Relaxed structures: amorphous Fe77B15Nb8

A learned potential made each cell by melting and quenching, and DFT then relaxed it at 0 K.

A cell of the glass, with its volume free (B14Fe75Nb8), relaxed in r2SCAN:
97
Lattice="10.3678 0 0 0 10.3678 0 0 0 10.3678" pbc="T T T"
Fe 3.172 0.539 0.355
Fe 1.686 4.31 0.353
Fe 7.502 2.567 0.512
Fe 9.77 3.727 0.789
B 6.837 6.971 0.826
Fe 9.316 1.294 0.894
Fe 4.677 6.778 0.932
Fe 7.417 5.032 1.004
Fe 6.899 0.352 1.123
Fe 2.723 8.729 1.096
Fe 8.958 9.219 1.056
Fe 0.074 6.108 1.258
B 4.825 10.131 1.403
Fe 4.87 2.011 1.487
Fe 3.929 4.427 1.464
Fe 0.967 10.357 1.633
Fe 2.292 2.449 1.835
Fe 6.26 8.624 1.781
B 0.613 8.212 1.959
Fe 2.39 6.655 2.221
Fe 8.371 7.311 2.394
B 9.45 0.271 2.681
Fe 3.287 0.42 2.721
Fe 10.365 2.254 2.714
Fe 6.18 3.577 2.8
Fe 6.24 6.194 2.799
Fe 8.028 1.823 3.147
Fe 1.343 4.493 3.05
Nb 4.277 8.39 3.235
B 9.83 8.955 3.177
Fe 5.739 0.728 3.311
Nb 8.785 4.78 3.253
Fe 7.787 9.664 3.406
Fe 0.241 6.987 3.506
Fe 4.095 5.35 3.658
B 6.628 7.958 3.729
Fe 1.714 9.075 3.737
Fe 3.911 2.84 3.781
Fe 1.734 1.589 4.257
B 7.648 3.231 4.716
Fe 2.478 6.614 4.813
Fe 4.051 0.397 4.92
Fe 9.961 3.107 4.863
Fe 6.265 4.864 4.86
Nb 9.809 0.175 5.051
Fe 0.18 5.522 5.166
Fe 5.297 6.975 5.166
Nb 8.343 7.435 5.151
Fe 6.155 9.351 5.234
Fe 1.902 3.931 5.434
Fe 7.404 0.956 5.535
Fe 5.693 2.575 5.652
Fe 0.665 8.122 5.819
Fe 8.297 4.981 6.067
Fe 1.811 10.31 6.139
Fe 3.179 2.114 6.214
Nb 3.615 8.655 6.211
Fe 4.033 4.58 6.259
B 6.642 6.262 6.507
Fe 8.452 2.761 6.611
Fe 0.719 1.91 6.85
B 9.865 6.131 6.965
Fe 1.797 6.086 7.091
B 8.84 0.899 7.222
Fe 10.364 4.137 7.184
Fe 8.192 9.287 7.2
Fe 5.373 0.286 7.253
Fe 6.133 8.109 7.305
Fe 6.172 4.482 7.477
Fe 4.184 6.68 7.543
Fe 8.129 6.83 7.888
Fe 4.625 2.659 7.957
Fe 0.019 7.735 8.031
Fe 0.137 10.139 8.014
Fe 2.182 3.572 8.07
Fe 6.962 2.042 8.183
Fe 2.889 0.775 8.303
Fe 2.205 8.66 8.297
Fe 9.413 2.081 8.888
Nb 8.311 4.392 8.927
Fe 4.011 4.895 9
Fe 0.198 5.656 9.104
B 0.325 3.63 9.208
B 9.047 8.745 9.183
Fe 8.087 0.235 9.313
Fe 6.128 6.241 9.307
Nb 4.51 8.81 9.331
Fe 5.387 0.973 9.681
Fe 6.971 8.556 9.701
B 1.561 10.06 9.743
Nb 2.381 6.553 9.789
Fe 1.126 1.81 9.972
Fe 3.461 2.748 10.022
Fe 5.765 3.703 9.977
B 10.193 10.346 10.041
Fe 8.683 6.883 10.209
Fe 0.542 8.286 10.268

A cell of the glass, with its volume free (B16Fe79Nb8), relaxed in r2SCAN:
103
Lattice="10.5416 0 0 0 10.5416 0 0 0 10.5416" pbc="T T T"
Fe 2.798 7.865 0.229
B 3.215 5.708 0.39
Nb 8.468 0.527 0.545
Fe 1.457 4.052 0.51
Fe 5.519 5.236 0.45
Fe 7.327 6.862 0.476
B 8.725 8.553 0.507
Fe 0.333 8.006 0.806
Fe 3.768 1.439 0.934
Fe 9.932 5.603 0.927
Nb 1.582 10.289 0.937
Fe 4.237 9.49 1.322
Fe 6.81 8.988 1.445
Fe 5.481 2.99 1.507
Fe 9.499 2.913 1.581
Fe 1.822 6.263 1.849
Fe 4.636 7.017 1.83
B 8.974 7.461 1.898
Fe 7.492 4.477 1.978
B 10.344 0.942 2.088
B 7.433 2.331 2.059
Fe 3.307 4.378 2.052
Fe 9.61 9.455 2.242
Fe 5.928 0.672 2.334
Fe 1.581 2.075 2.252
Fe 0.515 4.184 2.895
Fe 7 6.92 2.887
Fe 8.481 0.904 3.062
Fe 5.398 4.976 3.128
Fe 9.269 5.74 3.243
Fe 2.797 8.206 3.218
Fe 3.435 0.075 3.333
Fe 3.825 2.421 3.263
B 3.505 6.081 3.335
Fe 0.371 7.7 3.283
Fe 5.223 8.899 3.381
Fe 1.046 10.166 3.492
B 8.846 7.905 3.645
Fe 8.666 3.198 3.842
Fe 7.47 9.505 3.941
B 2.076 1.319 4.235
Nb 6.206 2.792 4.184
Fe 10.535 1.656 4.314
Fe 1.687 5.853 4.268
Fe 1.881 3.301 4.671
Fe 7.539 5.136 4.687
Fe 4.971 6.888 4.651
Fe 5.568 0.266 4.87
Fe 3.818 4.558 4.856
Fe 7.981 1.11 5.345
Fe 7.572 7.429 5.263
B 5.964 8.715 5.314
Nb 9.722 9.463 5.284
Fe 9.913 6.772 5.433
Fe 3.723 1.691 5.454
Fe 1.746 7.918 5.602
Nb 10.202 4.085 5.708
Fe 3.938 9.167 5.72
Fe 1.692 10.414 5.895
Fe 5.798 4.806 6.214
Fe 7.853 3.137 6.383
Fe 1.925 5.111 6.519
Fe 7.283 9.777 6.576
Fe 3.918 6.485 6.715
Fe 9.818 1.269 6.779
Fe 5.792 1.734 6.753
Fe 1.493 2.204 6.818
Fe 6.081 7.629 7.186
Nb 8.12 5.477 7.37
Fe 3.402 0.689 7.478
Nb 3.787 3.569 7.471
Fe 8.696 7.99 7.458
Fe 0.085 6.112 7.572
B 1.965 6.863 7.57
Fe 0.511 8.458 7.656
B 9.233 9.996 7.765
Fe 2.985 8.565 8.029
Fe 5.365 9.992 8.03
Fe 7.455 1.062 8.344
Fe 1.091 0.202 8.44
Fe 6.482 3.446 8.401
Fe 9.191 2.968 8.501
Fe 1.145 3.951 8.564
Fe 5.688 5.625 8.605
B 9.551 0.839 8.838
Fe 3.362 5.891 8.924
B 7.259 7.009 8.9
Fe 4.901 1.746 9.141
B 9.916 5.066 9.188
Fe 7.508 9.097 9.263
Fe 2.393 2.009 9.442
Fe 9.291 7.019 9.525
B 1.475 8.879 9.567
Fe 9.973 9.44 9.646
Fe 1.206 6.374 9.717
Fe 3.449 10.208 9.673
Nb 5.142 7.923 9.783
Fe 7.977 4.767 10.002
Fe 3.878 3.776 10.141
Fe 0.14 1.743 10.305
B 10.041 3.742 10.269
Fe 5.895 0.109 10.435
Fe 7.098 2.562 10.475

A cell of the glass, with its volume free (B14Fe75Nb8), relaxed in r2SCAN:
97
Lattice="10.3927 0 0 0 10.3927 0 0 0 10.3927" pbc="T T T"
Fe 6.155 3.308 0.113
Fe 9.492 6.661 0.068
B 5.124 9.543 0.097
Fe 5.749 7.542 0.341
Nb 9.983 9.248 0.301
Fe 7.314 9.871 0.339
Fe 9.211 3.627 0.434
B 1.968 9.37 0.351
Fe 1.161 3.217 0.491
Fe 1.58 7.365 0.487
Fe 3.469 0.281 0.652
Fe 0.666 5.409 1.405
Fe 3.744 6.258 1.415
B 7.496 3.895 1.475
Fe 7.752 7.688 1.647
Fe 3.627 8.562 1.624
Fe 9.949 1.035 1.713
Fe 7.429 1.622 1.683
Fe 4.201 3.995 1.653
Fe 4.821 1.766 1.863
Fe 6.2 5.412 2.051
Fe 8.724 5.468 2.117
Fe 5.683 9.688 2.099
Fe 2.155 1.788 2.339
B 6.121 3.256 2.389
Fe 1.714 9.678 2.387
Fe 10.212 7.514 2.474
Fe 10.273 3.15 2.682
B 3.73 0.176 2.774
Fe 2.162 4.289 2.803
B 10.146 9.503 2.843
Fe 8.159 9.787 2.816
Fe 5.363 7.378 3.002
Fe 2.299 6.84 3.325
Fe 8.07 3.55 3.373
Fe 4.348 5.384 3.841
Fe 0.287 0.654 4
Nb 5.808 0.96 4.003
Fe 3.873 8.894 4.035
Fe 8.482 1.41 4.137
Fe 3.765 2.94 4.091
Fe 8.226 7.057 4.14
Nb 10.315 5.344 4.225
Fe 6.542 8.79 4.444
Fe 6.045 3.811 4.452
Fe 0.935 8.425 4.503
Fe 1.079 2.789 4.706
Nb 2.777 0.61 4.933
B 7.85 5.016 4.868
Fe 9.048 9.248 5.076
Fe 2.445 4.879 5.158
Fe 6.151 6.307 5.504
B 7.15 2.23 5.618
Fe 3.649 7.078 5.709
Fe 8.903 3.356 5.842
B 0.57 10.053 5.794
B 4.569 4.2 6.013
Fe 5.107 2.04 6.14
Fe 7.049 0.149 6.173
Fe 1.103 6.577 6.227
Fe 4.923 9.475 6.169
Fe 9.391 0.974 6.432
Fe 2.884 2.827 6.399
Fe 8.937 6.015 6.426
Fe 2.306 9.029 6.383
Fe 6.732 4.137 6.602
Fe 0.652 4.053 6.723
Fe 7.389 8.172 6.741
Fe 1.276 1.057 7.196
B 5.234 5.251 7.438
Fe 3.094 5.158 7.469
Nb 10.18 8.493 7.518
Fe 5.057 7.262 7.795
B 3.718 8.833 7.776
Nb 7.071 1.97 8.038
Fe 7.106 6.134 8.009
Nb 3.738 0.759 8.121
Fe 4.662 3.329 8.217
Fe 2.322 7.216 8.187
Fe 8.27 10.023 8.297
Fe 8.592 4.216 8.375
Fe 10.182 2.485 8.511
Fe 5.844 9.419 8.517
Fe 2.078 3.123 8.583
B 10.252 0.242 8.665
B 6.466 4.278 8.691
Nb 0.422 5.411 8.799
Fe 1.79 9.494 8.768
Fe 7.758 7.924 9.356
Fe 4.943 5.469 9.667
Fe 3.692 8.347 9.718
Fe 1.338 1.041 10.027
Fe 8.785 1.342 9.958
Fe 5.662 1.085 10.082
Fe 2.652 5.042 10.068
Fe 3.576 2.534 10.296
Fe 7.426 5.482 10.34

A cell of the glass, with its volume free (B16Fe79Nb8), relaxed in r2SCAN:
103
Lattice="10.5449 0 0 0 10.5449 0 0 0 10.5449" pbc="T T T"
Fe 9.012 3.796 0.202
Fe 4.565 4.433 0.328
Fe 2.383 3.21 0.464
Fe 3.406 10.009 0.462
Fe 10.351 9.104 0.611
Fe 1.135 0.629 0.707
Fe 6.854 5.248 0.77
Fe 1.942 7.982 0.844
Fe 4.722 1.921 0.927
Fe 7.134 2.298 0.984
Nb 9.532 6.237 1.013
Fe 4.372 6.883 1.163
Fe 9.593 1.69 1.279
B 2.869 1.382 1.387
Fe 8.094 10.267 1.352
Fe 5.768 10.371 1.361
Fe 6.634 8.001 1.495
Fe 0.274 3.753 1.725
B 5.742 3.567 1.826
Nb 2.276 5.482 2.022
Fe 9.017 8.272 2.355
B 0.507 8.214 2.481
Fe 4.193 8.813 2.453
Fe 1.918 9.8 2.573
Fe 3.503 3.254 2.661
Nb 8.268 3.889 2.749
Fe 1.443 1.816 2.833
Fe 10.225 0.093 2.911
Fe 7.659 6.26 2.927
Fe 5.265 5.17 2.954
Fe 3.918 0.701 3.061
Fe 8.116 1.23 3.315
Fe 5.939 2.156 3.331
B 9.993 2.312 3.299
B 3.979 6.846 3.448
Fe 10.37 6.356 3.478
B 8.439 9.717 3.556
Fe 5.887 7.508 3.727
Fe 2.131 7.672 3.76
Fe 6.36 10.08 3.811
Fe 0.47 4 4.183
Fe 2.934 5.227 4.291
Fe 8.269 7.878 4.6
Nb 10.513 9.004 4.767
Fe 2.095 0.03 4.946
Fe 2.304 2.5 4.93
Fe 4.53 3.37 4.893
Fe 6.699 4.348 4.956
Fe 0.02 1.356 5.128
Fe 8.716 2.807 5.088
B 6.959 6.387 5.106
Nb 4.264 8.877 5.125
Fe 8.896 5.396 5.209
Fe 4.453 0.861 5.332
Fe 8.345 10.521 5.486
Fe 4.918 5.998 5.588
Fe 1.021 6.134 5.556
B 2.019 8.544 5.66
Fe 6.597 1.805 5.823
B 9.848 7.117 5.83
B 6.116 10.289 5.923
Fe 6.618 8.317 6.084
Fe 2.902 4.443 6.42
Fe 3.056 7.103 6.578
Nb 0.25 3.663 6.822
Fe 3.678 2.205 7.075
Fe 7.954 4.056 7.081
Fe 1.512 1.329 7.21
Fe 5.509 3.803 7.153
Fe 8.758 8.14 7.238
Fe 10.207 10.351 7.247
Fe 6.761 6.175 7.346
Fe 0.769 8.091 7.29
Fe 2.762 9.741 7.326
Fe 9.761 5.891 7.532
Fe 8.787 1.749 7.566
Fe 7.372 10.188 7.634
Fe 4.976 8.117 7.716
Fe 5.035 0.227 7.772
B 6.579 1.912 7.866
Fe 1.67 5.848 7.965
Fe 4.248 5.597 8.221
B 9.283 3.829 8.64
Fe 2.578 3.656 8.699
B 10.021 8.901 8.797
B 6.031 4.852 9.111
Fe 2.992 7.901 9.114
Fe 4.991 2.613 9.229
Fe 7.27 3.304 9.228
Fe 8.187 5.697 9.299
Fe 1.277 9.788 9.268
Fe 2.942 1.214 9.417
Nb 0.319 2.15 9.419
Fe 0.363 7.187 9.55
Fe 9.284 0.073 9.599
Fe 6.9 0.765 9.672
Fe 0.364 4.737 9.661
Nb 7.89 8.347 9.736
Fe 5.677 6.75 9.759
B 4.884 0.554 9.93
Fe 5.364 9.122 9.856
B 8.585 1.92 9.962
Fe 2.578 5.765 10.179
